Relaxed structures from a DFT study of these cases:
- BiScO3 (R3c)
- perovskite BiScO3; stress-free
- ilmenite-type BiScO3; stress-free
- 4H hexagonal BiScO3; stress-free
- defect-pyrochlore BiScO3; stress-free

They can include metastable forms, forms that only their symmetry keeps from distorting, and reference structures, such as a clean host or a free molecule. Many lattices were held, and may come from another functional. Learned potentials proposed many of the starting structures, and made any amorphous part.

A crystal, started in the perovskite structure (BiScO3), loosely relaxed in PBEsol with the lattice free:
{"group": "Pna2_1", "cell": {"a": 5.818, "b": 5.556, "c": 8.146}, "sites": [["Bi", "4a", 0.0558, 0.4969, 0.4696], ["O", "4a", 0.0368, 0.9016, 0.0041], ["O", "4a", 0.1743, 0.3258, 0.2305], ["O", "4a", 0.208, 0.3008, 0.8131], ["Sc", "4a", 0.0007, 0.0006, 0.2466]]}

A crystal, started in the perovskite structure (BiScO3), relaxed in PBEsol with the lattice free:
{"group": "R3c", "cell": {"a": 5.713, "c": 14.309}, "sites": [["Bi", "6a", 0, 0, 0.0487], ["O", "18b", 0.0931, 0.3574, 0.3309], ["Sc", "6a", 0, 0, 0.2668]]}

A crystal, started in the perovskite structure (BiScO3), relaxed in r2SCAN+rVV10 with the lattice free:
{"group": "Cc", "cell": {"a": 9.929, "b": 5.733, "c": 5.797, "beta": 124.82}, "sites": [["Bi", "4a", 0.2253, 0.25, 0.3946], ["O", "4a", 0.075, 0.0222, 0.5513], ["O", "4a", 0.2648, 0.3324, 0.0513], ["O", "4a", 0.4926, 0.0601, 0.5512], ["Sc", "4a", 0.0074, 0.25, 0.7411]]}

A crystal, started in the perovskite structure (BiScO3), relaxed in LDA with the lattice free:
{"group": "R3c", "cell": {"a": 5.667, "c": 14.102}, "sites": [["Bi", "6a", 0, 0, 0.0469], ["O", "18b", 0.0928, 0.3578, 0.3314], ["Sc", "6a", 0, 0, 0.2671]]}

A crystal, started in the ilmenite structure (BiScO3), relaxed in PBEsol with the lattice free:
{"group": "R-3", "cell": {"a": 5.47, "c": 16.957}, "sites": [["Bi", "6c", 0, 0, 0.3774], ["O", "18f", 0.0092, 0.652, 0.4331], ["Sc", "6c", 0, 0, 0.1609]]}

A crystal, started in the ilmenite structure (BiScO3), loosely relaxed in r2SCAN+rVV10 with the lattice free:
{"group": "R-3", "cell": {"a": 5.425, "c": 17.959}, "sites": [["Bi", "6c", 0, 0, 0.3834], ["O", "18f", 0.0046, 0.656, 0.437], ["Sc", "6c", 0, 0, 0.1638]]}

A crystal, started in the ilmenite structure (BiScO3), loosely relaxed in LDA with the lattice free:
{"group": "R-3", "cell": {"a": 5.634, "c": 14.453}, "sites": [["Bi", "6c", 0, 0, 0.3646], ["O", "18f", 0.0287, 0.6154, 0.4184], ["Sc", "6c", 0, 0, 0.1469]]}

A crystal, started in the hexagonal perovskite structure (BiScO3), loosely relaxed in PBEsol with the lattice free:
{"group": "P2_1", "cell": {"a": 5.637, "b": 9.96, "c": 5.937, "beta": 117.73}, "sites": [["Bi", "2a", 0.0226, 0.4001, 0.0171], ["Bi", "2a", 0.2329, 0.7195, 0.5721], ["O", "2a", 0.0062, 0.5336, 0.4135], ["O", "2a", 0.09, 0.2598, 0.3082], ["O", "2a", 0.1645, 0.2861, 0.7891], ["O", "2a", 0.3665, 0.7544, 0.2396], ["O", "2a", 0.447, 0.4524, 0.3258], ["O", "2a", 0.4911, 0.5497, 0.868], ["Sc", "2a", 0.3404, 0.4005, 0.6088], ["Sc", "2a", 0.3828, 0.1038, 0.7765]]}

A crystal, started in the hexagonal perovskite structure (BiScO3), relaxed in PBEsol with the lattice free:
{"group": "P31c", "cell": {"a": 5.703, "c": 10.142}, "sites": [["Bi", "2a", 0, 0, 0.3915], ["Bi", "2b", "1/3", "2/3", 0.6935], ["O", "6c", 0.0213, 0.418, 0.5286], ["O", "6c", 0.0863, 0.7297, 0.2697], ["Sc", "2b", "1/3", "2/3", 0.1119], ["Sc", "2b", "1/3", "2/3", 0.401]]}

A crystal, started in the hexagonal perovskite structure (BiScO3), loosely relaxed in r2SCAN+rVV10 with the lattice free:
{"group": "P31c", "cell": {"a": 5.735, "c": 10.173}, "sites": [["Bi", "2a", 0, 0, 0.3876], ["Bi", "2b", "1/3", "2/3", 0.6904], ["O", "6c", 0.0236, 0.4323, 0.5309], ["O", "6c", 0.0954, 0.7422, 0.2696], ["Sc", "2b", "1/3", "2/3", 0.1128], ["Sc", "2b", "1/3", "2/3", 0.4002]]}

A crystal, started in the hexagonal perovskite structure (BiScO3), loosely relaxed in LDA with the lattice free:
{"group": "P31c", "cell": {"a": 5.648, "c": 9.997}, "sites": [["Bi", "2a", 0, 0, 0.3953], ["Bi", "2b", "1/3", "2/3", 0.6962], ["O", "6c", 0.0209, 0.4141, 0.5275], ["O", "6c", 0.0852, 0.7284, 0.2687], ["Sc", "2b", "1/3", "2/3", 0.1119], ["Sc", "2b", "1/3", "2/3", 0.4006]]}

A crystal, started in the pyrochlore structure (4 Bi, 12 O and 4 Sc atoms), relaxed in PBEsol with the lattice free:
20
Lattice="4.3075 5.5056 0.235 4.4301 0.1181 5.8684 4.4877 -0.4101 -5.921" pbc="T T T"
O 8.592 5.104 -5.153
Bi 7.145 3.461 -4.778
Bi 6.035 0.13 -4.34
O 8.151 2.549 -2.993
O 4.747 -0.157 -2.373
Sc 9.749 3.512 -1.863
Sc 3.37 1.086 -1.498
Bi 7.801 1.182 -0.943
O 9.176 2.729 -0.056
O 7.1 5.169 0.073
O 3.812 2.35 0.193
O 6.663 1.946 0.64
Sc 7.844 3.638 1.269
Sc 5.109 1.781 1.882
O 6.046 3.961 2.194
O 8.773 5.333 2.301
O 8.643 2.66 3.008
O 5.92 1.618 3.756
Bi 9.181 4.309 4.185
O 7.087 4.625 4.768

A crystal, started in the pyrochlore structure (4 Bi, 12 O and 4 Sc atoms), loosely relaxed in r2SCAN+rVV10 with the lattice free:
20
Lattice="4.3566 5.5134 0.2155 4.4468 0.1242 5.8619 4.5132 -0.3695 -5.9222" pbc="T T T"
O 4.277 -0.334 -5.36
Bi 7.224 3.522 -4.775
Bi 6.008 0.202 -4.301
O 8.221 2.614 -3.018
O 4.798 -0.137 -2.352
Sc 9.862 3.511 -1.877
Sc 3.397 1.094 -1.489
Bi 7.824 1.225 -0.96
O 9.192 2.747 -0.092
O 7.148 5.214 0.06
O 3.853 2.373 0.19
O 6.689 1.97 0.606
Sc 7.882 3.687 1.236
Sc 5.14 1.782 1.857
O 6.082 4.008 2.158
O 8.86 5.342 2.289
O 8.702 2.666 2.973
O 5.983 1.679 3.725
Bi 9.253 4.29 4.15
O 7.175 4.598 4.741

A crystal, started in the pyrochlore structure (4 Bi, 12 O and 4 Sc atoms), loosely relaxed in LDA with the lattice free:
20
Lattice="4.2354 5.441 0.221 4.3416 0.1157 5.8036 4.4272 -0.4035 -5.8776" pbc="T T T"
O 8.477 5.044 -5.151
Bi 7.003 3.45 -4.751
Bi 5.963 0.141 -4.304
O 7.994 2.533 -2.988
O 4.671 -0.153 -2.375
Sc 9.587 3.461 -1.871
Bi 4.716 4.147 -1.658
Sc 3.321 1.081 -1.488
Bi 7.661 1.159 -0.984
O 9.046 2.687 -0.067
O 6.993 5.098 0.05
O 3.732 2.333 0.185
O 6.554 1.907 0.617
Sc 7.721 3.581 1.247
Sc 5.011 1.776 1.841
O 5.928 3.893 2.15
O 8.611 5.275 2.27
O 8.513 2.621 2.965
O 5.787 1.599 3.724
O 6.964 4.574 4.69
